Relaxed crystal structures

RbTl4Br5 (R-3m), relaxed in r2SCAN+rVV10:
{"group": "R-3m", "cell": {"a": 5.616, "c": 34.399}, "sites": [["Rb", "3a", 0, 0, 0], ["Tl", "6c", 0, 0, 0.2002], ["Tl", "6c", 0, 0, 0.4021], ["Br", "6c", 0, 0, 0.1013], ["Br", "6c", 0, 0, 0.2987], ["Br", "3b", 0, 0, 0.5]]}

RbTl2Br3 (P-3m1), relaxed in r2SCAN+rVV10:
{"group": "P-3m1", "cell": {"a": 5.638, "c": 6.91}, "sites": [["Rb", "1a", 0, 0, 0], ["Tl", "2d", "1/3", "2/3", 0.3444], ["Br", "1b", 0, 0, 0.5], ["Br", "2d", "1/3", "2/3", 0.8261]]}

RbTl3Br2Cl2 (R-3m), relaxed in r2SCAN+rVV10:
{"group": "R-3m", "cell": {"a": 5.521, "c": 27.09}, "sites": [["Rb", "3a", 0, 0, 0], ["Tl", "6c", 0, 0, 0.2435], ["Tl", "3b", 0, 0, 0.5], ["Cl", "6c", 0, 0, 0.1271], ["Br", "6c", 0, 0, 0.3779]]}

RbAu2Br3 (Imm2), relaxed in r2SCAN+rVV10:
{"group": "Imm2", "cell": {"a": 4.625, "b": 11.67, "c": 7.193}, "sites": [["Rb", "2b", 0.5, 0, 0.615], ["Au", "4d", 0, 0.1222, 0.2527], ["Br", "2a", 0, 0, -0.0295], ["Br", "4d", 0, 0.2207, 0.5476]]}
